Relaxed structures from a DFT study of interstitial Pt in SiC (P63mc)

They can include metastable forms and reference structures, such as a clean host or a free molecule. Learned potentials proposed many of the starting structures, and made any amorphous part.

A periodic cell (C200PtSi200), relaxed in HSE06:
401
Lattice="15.3638 0 0 -7.6819 13.3055 0 0 0 20.1123" pbc="T T T"
Si 1.534 2.66 -0.001
Si -0.003 5.323 -0.001
Si 3.071 5.321 -0.002
C 7.664 7.931 1.834
C 6.09 10.668 1.825
C 3.077 -0.001 1.884
C 6.153 0.004 1.879
C 9.219 0 1.88
C 12.285 0.002 1.88
C 15.359 0.003 1.886
C 1.534 2.66 1.886
C 4.609 2.653 1.878
C 7.682 2.653 1.877
C 10.754 2.655 1.88
C 13.823 2.661 1.883
C -0.005 5.323 1.885
C 3.068 5.319 1.885
C 6.136 5.301 1.874
C 9.215 5.289 1.855
C 12.287 5.319 1.883
C -4.603 7.984 1.881
C -1.537 7.989 1.887
C 1.53 7.984 1.883
C 4.599 7.983 1.885
C 0.001 10.649 1.878
C 3.058 10.646 1.876
C 9.188 10.647 1.884
C -3.044 10.666 1.85
Si 7.556 9.711 2.447
Si -0.006 1.777 2.513
Si 3.074 1.776 2.508
Si 6.148 1.773 2.51
Si 9.219 1.77 2.51
Si 12.288 1.771 2.51
Si -1.54 4.433 2.511
Si 1.531 4.435 2.513
Si 4.602 4.422 2.509
Si 7.676 4.422 2.507
Si 10.75 4.425 2.509
Si -3.072 7.094 2.501
Si -0.003 7.098 2.513
Si 3.063 7.095 2.512
Si 6.126 7.072 2.501
Si 9.213 7.051 2.476
Si -4.569 9.792 2.473
Si -1.528 9.768 2.512
Si 1.531 9.761 2.511
Si 4.589 9.762 2.516
Si -6.148 12.422 2.501
Si -3.06 12.427 2.51
Si 0.005 12.421 2.511
Si 3.07 12.417 2.51
Si 6.138 12.417 2.504
C 7.161 9.504 4.244
Pt 9.122 9.143 4.342
C -0.01 1.793 4.406
C 3.084 1.814 4.401
C 6.151 1.779 4.405
C 9.222 1.769 4.405
C 12.292 1.771 4.404
C -1.537 4.43 4.404
C 1.525 4.437 4.405
C 4.579 4.401 4.402
C 7.667 4.399 4.404
C 10.756 4.412 4.406
C 9.202 6.946 4.367
C 6.017 6.957 4.389
C -3.028 7.068 4.395
C -0.003 7.095 4.405
C 3.04 7.087 4.403
C -1.485 9.771 4.411
C 1.523 9.757 4.405
C 4.518 9.767 4.41
C -4.364 9.855 4.387
C 0.014 12.425 4.407
C 3.071 12.422 4.405
C 6.145 12.425 4.402
C -3.034 12.457 4.411
C -6.115 12.583 4.397
Si -0.021 0.035 5.033
Si 6.174 0.02 5.032
Si 9.227 0.004 5.029
Si 12.291 0.002 5.025
Si 3.132 0.085 5.03
Si 7.685 2.645 5.029
Si 10.759 2.648 5.027
Si 1.532 2.671 5.027
Si 4.614 2.662 5.03
Si 13.822 2.665 5.027
Si 6.107 5.242 5.03
Si -0.006 5.324 5.026
Si 3.061 5.316 5.025
Si 9.204 5.263 5.036
Si 12.294 5.296 5.026
Si -1.517 7.996 5.028
Si 1.524 7.984 5.026
Si 4.561 7.979 5.016
Si 6.054 10.648 5.033
Si 0.024 10.653 5.032
Si 3.033 10.65 5.031
Si 7.44 7.827 5.075
Si -4.517 7.858 5.093
Si -2.957 10.697 5.071
Si -5.81 11.028 5.22
C 0.002 0.014 6.917
C 3.094 0.019 6.924
C 6.161 0.007 6.923
C 9.225 0.002 6.918
C 12.295 0.002 6.915
C -1.536 2.665 6.914
C 1.539 2.665 6.914
C 4.615 2.664 6.918
C 7.686 2.658 6.919
C 10.758 2.658 6.916
C -3.073 5.32 6.914
C -0.002 5.324 6.913
C 3.07 5.322 6.912
C 6.14 5.307 6.918
C 9.216 5.31 6.924
C -4.59 7.97 6.944
C -1.532 7.989 6.915
C 1.534 7.985 6.914
C 4.6 7.983 6.909
C 7.647 7.961 6.934
C 3.071 10.649 6.92
C 0.014 10.651 6.922
C 6.147 10.65 6.923
C -6.098 10.718 7.011
C -3.039 10.664 6.952
Si 1.543 0.896 7.548
Si 10.76 0.887 7.546
Si 13.826 0.894 7.546
Si 12.292 3.547 7.546
Si 0 3.551 7.543
Si 3.076 3.551 7.544
Si -1.536 6.211 7.543
Si 1.536 6.211 7.542
Si 4.607 6.208 7.54
Si 0.005 8.876 7.547
Si 3.069 8.874 7.543
Si 9.214 8.877 7.509
Si 4.609 11.535 7.549
Si 4.629 0.9 7.556
Si 7.694 0.89 7.552
Si 6.15 3.542 7.553
Si 9.221 3.54 7.551
Si 7.676 6.189 7.559
Si 10.754 6.191 7.561
Si -3.055 8.88 7.559
Si 6.128 8.875 7.552
Si -1.507 11.544 7.569
Si 1.545 11.537 7.554
Si -4.552 11.571 7.617
Si 7.675 11.555 7.559
C 1.543 0.889 9.44
C 4.619 0.893 9.446
C 7.689 0.89 9.442
C 10.759 0.889 9.438
C 13.83 0.89 9.437
C 3.076 3.55 9.436
C 6.15 3.547 9.442
C 9.221 3.546 9.441
C 12.293 3.55 9.437
C 0.002 3.55 9.435
C -1.536 6.212 9.435
C 1.537 6.211 9.434
C 4.61 6.21 9.434
C 7.683 6.204 9.444
C 10.755 6.206 9.445
C -3.068 8.877 9.446
C 0.002 8.874 9.439
C 3.073 8.872 9.435
C 6.141 8.874 9.44
C 9.217 8.875 9.414
C 1.541 11.535 9.443
C 4.609 11.535 9.44
C 7.68 11.538 9.445
C -4.585 11.547 9.482
C -1.522 11.539 9.454
Si 0.002 0.005 10.062
Si 3.082 0.015 10.078
Si 6.155 0.006 10.069
Si 9.224 0.002 10.062
Si 12.294 0.002 10.06
Si -1.534 2.664 10.058
Si 1.539 2.665 10.058
Si 4.613 2.666 10.063
Si 7.686 2.662 10.063
Si 10.758 2.661 10.06
Si -3.07 5.322 10.061
Si 0.001 5.324 10.056
Si 3.074 5.324 10.056
Si 6.145 5.322 10.061
Si 9.219 5.319 10.064
Si -4.611 7.987 10.052
Si -1.533 7.985 10.061
Si 1.538 7.984 10.057
Si 4.608 7.984 10.058
Si 7.682 7.986 10.05
Si -6.141 10.648 10.055
Si -3.055 10.649 10.08
Si 0.01 10.647 10.067
Si 3.076 10.646 10.06
Si 6.144 10.648 10.062
C 0.002 0.003 11.945
C 9.221 0.002 11.946
C 12.294 0.002 11.944
C -1.534 2.663 11.943
C 1.538 2.664 11.944
C 4.61 2.664 11.947
C 7.684 2.662 11.946
C 10.757 2.662 11.944
C -3.071 5.323 11.944
C 0.001 5.324 11.942
C 3.073 5.324 11.941
C 6.145 5.323 11.944
C 9.219 5.322 11.946
C -4.61 7.986 11.939
C -1.534 7.984 11.945
C 1.537 7.984 11.942
C 4.609 7.984 11.942
C 7.684 7.985 11.937
C -6.143 10.645 11.941
C 0.004 10.645 11.949
C 3.075 10.645 11.944
C 6.147 10.646 11.945
C 3.076 0.007 11.956
C 6.149 0.003 11.95
C -3.065 10.645 11.957
Si 0.002 1.777 12.573
Si 3.073 1.78 12.579
Si 6.147 1.777 12.575
Si 9.221 1.775 12.573
Si 12.294 1.776 12.571
Si -1.535 4.437 12.572
Si 1.537 4.437 12.572
Si 4.609 4.438 12.573
Si 7.682 4.436 12.573
Si 10.757 4.436 12.572
Si -3.073 7.098 12.57
Si 0.002 7.097 12.572
Si 3.073 7.097 12.571
Si 6.147 7.098 12.569
Si 9.219 7.098 12.569
Si -4.607 9.758 12.573
Si -1.531 9.757 12.579
Si 1.54 9.757 12.573
Si 4.61 9.758 12.571
Si 7.684 9.758 12.57
Si -6.144 12.42 12.573
Si -3.069 12.422 12.579
Si 0.004 12.42 12.575
Si 3.075 12.419 12.572
Si 6.147 12.42 12.572
C 0 1.776 14.463
C 3.072 1.777 14.467
C 6.145 1.776 14.463
C 9.219 1.775 14.462
C 12.293 1.776 14.46
C -1.536 4.436 14.463
C 1.536 4.436 14.463
C 4.607 4.436 14.462
C 7.681 4.436 14.461
C 10.756 4.435 14.461
C -3.073 7.097 14.461
C 0 7.096 14.463
C 3.072 7.096 14.461
C 6.146 7.097 14.459
C 9.219 7.097 14.459
C -4.609 9.758 14.462
C -1.535 9.757 14.466
C 1.537 9.756 14.461
C 4.609 9.757 14.46
C 7.682 9.758 14.46
C -6.145 12.419 14.463
C -3.072 12.42 14.467
C 0.001 12.419 14.464
C 3.074 12.419 14.461
C 6.146 12.42 14.461
Si 0 0.001 15.083
Si 3.072 0.001 15.085
Si 6.146 0.002 15.083
Si 9.22 0.001 15.082
Si 12.292 0.002 15.08
Si -1.536 2.662 15.084
Si 1.536 2.663 15.086
Si 4.608 2.663 15.085
Si 7.682 2.662 15.081
Si 10.756 2.661 15.081
Si -3.072 5.323 15.083
Si 0 5.323 15.085
Si 3.072 5.323 15.084
Si 6.144 5.322 15.08
Si 9.219 5.322 15.079
Si -4.61 7.984 15.082
Si -1.536 7.983 15.084
Si 1.536 7.983 15.084
Si 4.608 7.983 15.081
Si 7.682 7.983 15.08
Si -6.146 10.644 15.082
Si -3.073 10.645 15.084
Si 0.002 10.644 15.083
Si 3.072 10.643 15.08
Si 6.145 10.645 15.08
C -0.001 0.001 16.967
C 3.071 0 16.969
C 6.145 0.002 16.965
C 9.218 0 16.966
C 12.29 0.003 16.962
C -1.537 2.662 16.969
C 1.535 2.661 16.971
C 4.607 2.66 16.968
C 7.681 2.66 16.964
C 10.756 2.66 16.964
C -3.073 5.322 16.968
C -0.002 5.322 16.971
C 3.07 5.321 16.969
C 6.141 5.319 16.962
C 9.219 5.319 16.961
C -4.611 7.983 16.967
C -1.537 7.982 16.969
C 1.534 7.982 16.969
C 4.606 7.981 16.964
C 7.68 7.981 16.964
C -3.074 10.645 16.968
C 0 10.643 16.965
C 3.069 10.643 16.962
C 6.142 10.645 16.963
C 9.216 10.644 16.966
Si 1.535 0.887 17.599
Si 4.608 0.886 17.595
Si 7.682 0.887 17.593
Si 10.754 0.887 17.594
Si 13.826 0.887 17.596
Si -0.002 3.548 17.599
Si 3.071 3.548 17.598
Si 6.144 3.546 17.593
Si 9.218 3.544 17.589
Si 12.29 3.548 17.596
Si -1.538 6.209 17.599
Si 1.535 6.209 17.599
Si 4.607 6.208 17.596
Si 7.679 6.202 17.585
Si 10.753 6.209 17.594
Si -3.074 8.87 17.595
Si -0.001 8.87 17.596
Si 3.071 8.87 17.595
Si 6.141 8.868 17.589
Si 9.216 8.87 17.596
Si -4.612 11.531 17.595
Si -1.534 11.533 17.59
Si 1.535 11.532 17.593
Si 4.602 11.534 17.585
Si 7.679 11.532 17.591
C 1.535 0.886 19.491
C 4.609 0.884 19.486
C 7.682 0.885 19.483
C 10.753 0.887 19.484
C 13.824 0.887 19.488
C -0.002 3.548 19.491
C 3.071 3.546 19.49
C 6.144 3.541 19.482
C 9.218 3.538 19.476
C 12.289 3.547 19.487
C -1.539 6.21 19.491
C 1.534 6.209 19.49
C 4.606 6.207 19.488
C 7.678 6.191 19.466
C 10.751 6.207 19.484
C -3.073 8.872 19.484
C -0.002 8.871 19.488
C 3.069 8.87 19.486
C 6.139 8.868 19.476
C 9.213 8.868 19.486
C -4.613 11.53 19.485
C -1.531 11.536 19.475
C 1.533 11.532 19.482
C 4.592 11.538 19.466
C 7.673 11.533 19.478
Si 6.148 0 20.104
Si 9.218 -0.001 20.106
Si 12.286 -0.001 20.105
Si 4.609 2.656 20.106
Si 7.682 2.656 20.104
Si 10.753 2.658 20.106
Si 13.824 2.66 20.109
Si 6.143 5.312 20.102
Si 9.214 5.307 20.091
Si 12.287 5.321 20.108
Si -4.61 7.984 20.106
Si -1.538 7.987 20.11
Si 1.533 7.984 20.109
Si 4.605 7.984 20.109
Si 7.673 7.961 20.084
Si -0.001 10.647 20.105
Si 3.066 10.646 20.104
Si 9.206 10.646 20.108
Si -3.064 10.652 20.09
Si 6.123 10.653 20.077
Si -4.608 13.303 20.108
Si 7.678 13.304 20.109

A periodic cell (C200PtSi200, charge +2), relaxed in DD-r2SCAN (15.1% exact exchange):
401
Lattice="15.3472 0 0 -7.6736 13.2911 0 0 0 20.0951" pbc="T T T"
C 7.648 7.97 1.839
C -6.148 10.657 1.839
C 6.049 10.685 1.754
C 3.071 0.006 1.879
C 6.138 0.004 1.88
C 9.201 0.005 1.877
C 12.258 0.015 1.867
C 15.34 0.005 1.88
C 1.532 2.66 1.882
C 4.604 2.658 1.877
C 7.67 2.657 1.88
C 10.735 2.662 1.877
C 13.808 2.661 1.879
C -0.003 5.318 1.882
C 3.066 5.318 1.882
C 6.135 5.312 1.879
C 9.2 5.301 1.86
C 12.274 5.316 1.882
C -4.603 7.974 1.882
C -1.536 7.978 1.882
C 1.53 7.978 1.879
C 4.597 7.978 1.88
C -3.06 10.648 1.86
C -0.007 10.638 1.877
C 3.047 10.642 1.867
Si 7.571 9.806 2.267
Si -0.005 1.78 2.506
Si 3.07 1.781 2.501
Si 6.137 1.773 2.506
Si 9.204 1.773 2.506
Si 12.269 1.78 2.5
Si -1.535 4.43 2.506
Si 1.531 4.433 2.508
Si 4.596 4.425 2.501
Si 7.668 4.422 2.501
Si 10.741 4.425 2.502
Si -3.061 7.084 2.498
Si 0 7.089 2.506
Si 3.06 7.089 2.506
Si 6.125 7.079 2.486
Si 9.204 7.058 2.452
Si -4.58 9.765 2.452
Si -1.531 9.751 2.502
Si 1.523 9.75 2.5
Si 4.573 9.759 2.473
Si -6.138 12.422 2.486
Si -3.065 12.414 2.501
Si -0.002 12.408 2.506
Si 3.058 12.412 2.499
Si 6.113 12.425 2.473
C 7.269 9.98 4.096
C 0 1.783 4.399
C 3.079 1.801 4.397
C 6.14 1.772 4.402
C 9.209 1.769 4.401
C 12.276 1.782 4.396
C -1.527 4.424 4.4
C 1.532 4.432 4.4
C 4.584 4.407 4.397
C 7.673 4.418 4.405
C 10.756 4.411 4.401
C 6.071 7.015 4.397
C 9.259 6.983 4.385
C -3.021 7.061 4.396
C 0.009 7.085 4.4
C 3.06 7.083 4.399
Pt 8.834 9.077 4.36
C -1.511 9.746 4.401
C 1.526 9.744 4.396
C 4.552 9.741 4.384
C -4.487 9.756 4.385
C -3.059 12.412 4.405
C 0.003 12.406 4.401
C 3.065 12.408 4.396
C -6.109 12.501 4.397
C 6.118 12.454 4.384
Si -0.013 0.032 5.03
Si 6.156 0.006 5.029
Si 9.207 0.001 5.025
Si 12.253 0.028 5.023
Si 3.119 0.072 5.031
Si 7.677 2.64 5.029
Si 10.745 2.643 5.027
Si -1.534 2.66 5.024
Si 1.534 2.668 5.025
Si 4.609 2.656 5.028
Si 6.102 5.238 5.031
Si -3.051 5.288 5.029
Si 0.003 5.315 5.024
Si 3.06 5.312 5.025
Si -1.501 7.973 5.029
Si 1.534 7.973 5.024
Si 4.57 7.97 5.03
Si 0.014 10.639 5.027
Si 3.033 10.64 5.023
Si 9.23 5.231 5.058
Si -4.471 7.898 5.096
Si -2.985 10.657 5.058
Si 5.969 10.731 5.064
Si 7.562 7.533 5.24
Si -5.812 10.951 5.24
C 0.003 0.004 6.908
C 3.086 0.008 6.918
C 6.147 0 6.913
C 10.749 2.65 6.91
C -1.531 2.656 6.906
C 1.539 2.658 6.907
C 4.609 2.656 6.911
C 7.678 2.651 6.913
C -3.063 5.309 6.911
C 0.004 5.314 6.907
C 3.072 5.313 6.907
C 6.14 5.299 6.918
C 9.214 5.297 6.932
C -4.581 7.961 6.935
C -1.525 7.973 6.911
C 1.538 7.973 6.906
C 4.602 7.97 6.908
C -3.05 10.637 6.932
C 0.01 10.632 6.91
C 3.073 10.631 6.907
C 6.145 10.629 6.915
C 1.54 13.288 6.909
C 4.607 13.289 6.907
C 7.66 7.912 7.009
C -6.091 10.676 7.009
Si 1.541 0.894 7.547
Si 7.682 0.881 7.546
Si 10.745 0.881 7.545
Si 13.811 0.891 7.543
Si 0.003 3.544 7.54
Si 3.072 3.543 7.543
Si 12.283 3.536 7.545
Si -1.526 6.198 7.544
Si 1.537 6.2 7.54
Si 4.601 6.193 7.547
Si 0.01 8.86 7.545
Si 3.065 8.859 7.543
Si 1.54 11.52 7.545
Si 4.621 0.894 7.553
Si 6.141 3.526 7.553
Si 9.216 3.519 7.557
Si 7.673 6.135 7.621
Si 10.756 6.177 7.566
Si -3.04 8.862 7.566
Si 6.117 8.853 7.561
Si 9.227 8.85 7.555
Si -1.509 11.524 7.557
Si 4.596 11.523 7.556
Si 7.67 11.541 7.561
Si -4.546 11.553 7.621
C 1.541 0.884 9.431
C 4.611 0.887 9.436
C 7.679 0.883 9.432
C 10.747 0.882 9.43
C 13.816 0.884 9.427
C 0.003 3.543 9.427
C 3.073 3.542 9.428
C 6.142 3.538 9.436
C 9.213 3.535 9.438
C 12.281 3.541 9.429
C -1.532 6.201 9.429
C 1.538 6.201 9.427
C 4.609 6.199 9.431
C 10.746 6.196 9.442
C -3.062 8.862 9.442
C 0.005 8.86 9.429
C 3.073 8.859 9.427
C 6.14 8.86 9.436
C 9.214 8.857 9.431
C -1.524 11.519 9.438
C 1.54 11.517 9.43
C 4.607 11.518 9.433
C 7.675 11.519 9.436
C 7.677 6.179 9.474
C -4.582 11.528 9.474
Si 0.003 0.004 10.057
Si 3.078 0.012 10.073
Si 6.146 0.001 10.06
Si 12.281 0 10.055
Si -1.53 2.657 10.052
Si 1.537 2.659 10.053
Si 4.606 2.657 10.059
Si 7.677 2.651 10.06
Si 10.749 2.652 10.057
Si -3.061 5.311 10.059
Si 0.004 5.314 10.052
Si 3.07 5.314 10.053
Si 6.133 5.303 10.073
Si 9.218 5.3 10.076
Si -4.597 7.97 10.062
Si -1.526 7.971 10.059
Si 1.538 7.971 10.052
Si 4.602 7.97 10.057
Si 7.676 7.969 10.062
Si -6.133 10.634 10.062
Si -3.05 10.633 10.076
Si 0.009 10.631 10.057
Si 3.071 10.63 10.055
Si 6.139 10.633 10.061
Si 1.539 13.289 10.055
C 0.002 0.001 11.934
C 3.072 0.004 11.944
C 6.141 0 11.937
C 9.21 -0.001 11.933
C 12.28 0 11.932
C -1.532 2.658 11.931
C 1.536 2.658 11.933
C 4.605 2.658 11.937
C 7.675 2.656 11.937
C 10.746 2.656 11.935
C -3.066 5.314 11.936
C 0.002 5.315 11.932
C 3.07 5.315 11.933
C 6.136 5.312 11.944
C 9.213 5.311 11.946
C -4.602 7.973 11.937
C -1.531 7.973 11.936
C 1.536 7.973 11.931
C 4.605 7.972 11.934
C 7.676 7.973 11.936
C -6.136 10.632 11.936
C -3.062 10.631 11.946
C 0.003 10.631 11.935
C 3.071 10.631 11.932
C 6.14 10.632 11.935
Si 0.002 1.774 12.562
Si 3.07 1.776 12.569
Si 6.139 1.772 12.566
Si 9.211 1.771 12.564
Si 12.281 1.772 12.561
Si -1.531 4.429 12.563
Si 1.535 4.43 12.563
Si 4.601 4.428 12.569
Si 7.674 4.427 12.569
Si 10.749 4.427 12.568
Si -3.065 7.086 12.565
Si 0.003 7.086 12.563
Si 3.069 7.086 12.562
Si 6.138 7.086 12.565
Si 9.211 7.086 12.566
Si -4.601 9.746 12.566
Si -1.529 9.744 12.568
Si 1.536 9.744 12.561
Si 4.604 9.745 12.561
Si 7.675 9.746 12.564
Si -6.137 12.407 12.565
Si -3.066 12.406 12.569
Si 0.003 12.404 12.564
Si 3.071 12.404 12.56
Si 6.14 12.406 12.561
C 0 1.775 14.448
C 12.278 1.775 14.446
C 3.067 7.088 14.448
C 6.137 7.089 14.45
C 1.532 9.745 14.446
C 4.602 9.746 14.446
C 7.673 9.747 14.448
C -6.14 12.406 14.45
C 3.068 12.406 14.446
C 6.138 12.407 14.446
C 3.068 1.775 14.453
C 6.137 1.773 14.452
C 9.208 1.773 14.45
C -1.534 4.431 14.451
C 1.533 4.431 14.451
C 4.601 4.43 14.453
C 7.673 4.43 14.453
C 10.745 4.43 14.452
C -3.069 7.088 14.451
C -0.001 7.088 14.451
C 9.208 7.089 14.451
C -4.604 9.747 14.451
C -1.534 9.745 14.452
C -3.07 12.406 14.453
C -0.001 12.405 14.45
Si -0.001 0.004 15.065
Si 3.068 0.003 15.068
Si 6.139 0.001 15.07
Si 9.207 0.001 15.067
Si 12.276 0.005 15.061
Si -1.535 2.66 15.069
Si 1.533 2.66 15.071
Si 4.603 2.659 15.072
Si 7.673 2.658 15.07
Si 10.743 2.659 15.068
Si -3.068 5.316 15.071
Si -0.001 5.317 15.071
Si 3.067 5.317 15.071
Si 6.136 5.316 15.068
Si 9.209 5.316 15.068
Si -4.604 7.974 15.068
Si -1.534 7.974 15.071
Si 1.533 7.974 15.069
Si 4.6 7.974 15.065
Si 7.672 7.975 15.065
Si -6.139 10.634 15.065
Si -3.068 10.633 15.068
Si 0 10.632 15.068
Si 3.065 10.632 15.061
Si 6.136 10.635 15.061
C -0.003 0.006 16.946
C 9.204 0.002 16.95
C 12.273 0.01 16.94
C 4.597 7.974 16.946
C 7.67 7.975 16.947
C -6.141 10.635 16.947
C 3.059 10.633 16.94
C 6.131 10.638 16.942
C 3.067 0.005 16.95
C 6.136 0.002 16.952
C -1.537 2.662 16.953
C 1.532 2.661 16.955
C 4.601 2.66 16.955
C 7.67 2.659 16.952
C 10.741 2.661 16.95
C -3.071 5.318 16.955
C -0.003 5.318 16.955
C 3.066 5.318 16.955
C 6.134 5.316 16.95
C 9.207 5.317 16.95
C -4.606 7.976 16.952
C -1.537 7.975 16.955
C 1.531 7.975 16.953
C -3.07 10.634 16.95
C -0.004 10.633 16.95
Si 4.585 11.53 17.549
Si 1.532 0.89 17.576
Si 4.602 0.888 17.577
Si 7.67 0.888 17.577
Si 10.737 0.891 17.572
Si 13.808 0.89 17.573
Si -0.003 3.547 17.58
Si 3.066 3.546 17.58
Si 6.136 3.545 17.577
Si 9.205 3.543 17.573
Si 12.275 3.546 17.578
Si -1.537 6.204 17.58
Si 1.531 6.204 17.58
Si 4.6 6.204 17.576
Si 7.669 6.199 17.566
Si 10.741 6.203 17.575
Si -3.071 8.862 17.575
Si -0.003 8.862 17.578
Si 3.064 8.863 17.573
Si 6.13 8.861 17.559
Si 9.206 8.862 17.567
Si -4.604 11.524 17.566
Si -1.535 11.522 17.573
Si 1.528 11.522 17.572
Si 7.669 11.526 17.559
C 6.125 8.866 19.446
C 4.567 11.54 19.423
C 7.662 11.528 19.446
C 1.531 0.889 19.47
C 4.602 0.889 19.469
C 7.668 0.889 19.469
C 10.732 0.894 19.463
C 13.805 0.89 19.467
C -0.004 3.547 19.472
C 3.066 3.546 19.472
C 6.135 3.545 19.469
C 9.203 3.542 19.463
C 12.273 3.547 19.471
C -1.539 6.205 19.474
C 1.531 6.205 19.472
C 4.6 6.204 19.47
C 7.668 6.195 19.454
C 10.739 6.203 19.469
C -3.072 8.864 19.469
C -0.004 8.864 19.471
C 3.063 8.865 19.467
C 9.203 8.864 19.462
C -4.601 11.528 19.454
C -1.536 11.525 19.463
C 1.522 11.524 19.463
Si 7.659 7.966 20.043
Si -6.139 10.65 20.043
Si 6.091 10.66 20.001
Si 3.069 0.007 20.081
Si 6.136 0.004 20.085
Si 9.201 0.004 20.083
Si 12.262 0.01 20.072
Si 15.34 0.005 20.078
Si 1.531 2.662 20.088
Si 4.601 2.66 20.085
Si 7.669 2.659 20.085
Si 10.737 2.661 20.083
Si 13.808 2.661 20.086
Si -0.003 5.318 20.089
Si 3.065 5.318 20.088
Si 6.133 5.314 20.081
Si 9.203 5.309 20.068
Si 12.275 5.317 20.086
Si -4.606 7.976 20.075
Si -1.536 7.977 20.086
Si 1.53 7.977 20.086
Si 4.596 7.978 20.078
Si -3.066 10.642 20.068
Si -0.006 10.637 20.083
Si 3.053 10.641 20.072
